Relaxed structures: ZnS0.25Se0.4375Te0.3125/MgS on ZnSe(001)

Each layer is strained to the substrate's lattice, and an alloy is one quasirandom cell.

A superlattice of the two layers (Mg24S30Se12Te6Zn24), relaxed in r2SCAN:
96
Lattice="7.9861 0 0 0 7.9861 0 0 0 34.3225" pbc="T T T"
Zn 3.978 0.008 0.725
Zn 0.074 4.014 0.731
Zn 0.015 7.959 0.662
Zn 3.916 3.98 0.795
S 1.967 3.998 2.145
Se 6.017 4.002 2.097
Se 1.968 7.964 2.119
Se 6.017 7.964 2.089
Zn 1.861 2.03 3.466
Zn 6.125 1.991 3.474
Zn 1.981 5.934 3.522
Zn 6.004 5.98 3.536
Te 3.998 1.977 4.943
S 7.978 1.973 4.896
Se 4 6.007 4.959
Se 7.981 5.989 4.976
Zn 7.912 0.09 6.343
Zn 7.982 3.879 6.265
Zn 3.998 4.08 6.432
Zn 4.08 7.903 6.527
Te 1.949 0.026 7.983
Se 6.042 0.052 7.983
Te 1.951 3.933 7.979
Te 6.038 3.951 7.982
Zn 6.097 6.078 9.429
Zn 1.859 5.97 9.526
Zn 5.984 1.931 9.638
Zn 2.012 1.975 9.706
S 4.003 1.987 10.997
S 7.979 1.984 10.974
Te 3.999 5.992 10.976
Se 7.951 5.989 11.006
Zn 7.984 0.064 12.331
Zn 0.03 3.915 12.346
Zn 3.988 0.148 12.446
Zn 3.94 3.841 12.456
S 1.946 3.952 13.749
Se 1.95 0.033 13.797
Se 6.028 0.034 13.805
Se 6.023 3.952 13.784
Zn 1.977 5.909 15.105
Zn 6.158 2.004 15.248
Zn 1.837 2.072 15.172
Zn 5.995 5.977 15.179
Te 3.976 2.012 16.64
Se 0.015 5.975 16.591
Se 3.968 5.975 16.575
S 0.025 2.015 16.66
Mg 0.016 0.04 18.117
Mg 0.003 3.96 18.151
Mg 3.992 4.115 18.314
Mg 3.98 7.868 18.284
S 6.033 4.016 19.644
S 1.954 7.972 19.639
S 6.032 7.973 19.611
S 1.955 4.016 19.652
Mg 1.992 1.998 21.04
Mg 5.997 1.993 21.029
Mg 1.961 5.998 21.079
Mg 6.028 6.003 21.066
S 3.997 2 22.444
S 3.998 5.999 22.446
S 7.985 2 22.464
S 7.984 5.998 22.516
Mg 0.002 0.021 23.899
Mg 3.995 0.007 23.87
Mg 0.001 3.985 23.895
Mg 3.995 3.999 23.867
S 2.006 0.01 25.297
S 5.984 0.01 25.295
S 2.006 3.996 25.297
S 5.984 3.995 25.295
Mg 2 2.001 26.718
Mg 5.989 2.002 26.712
Mg 1.999 5.997 26.712
Mg 5.99 5.996 26.706
S 3.998 1.998 28.125
S 7.984 1.998 28.127
S 3.998 5.998 28.122
S 7.984 5.998 28.123
Mg 4.004 0.005 29.543
Mg 3.999 3.997 29.53
Mg 7.982 3.999 29.539
Mg 7.977 0.003 29.551
S 2.002 0.004 30.943
S 2.003 3.993 30.933
S 5.985 0.004 30.982
S 5.985 3.992 30.952
Mg 2.018 5.988 32.343
Mg 2.001 2.002 32.351
Mg 5.986 2.013 32.391
Mg 5.97 5.975 32.384
S 0.021 5.968 33.728
S 0.02 2.012 33.772
S 3.974 2.013 33.791
S 3.974 5.969 33.8
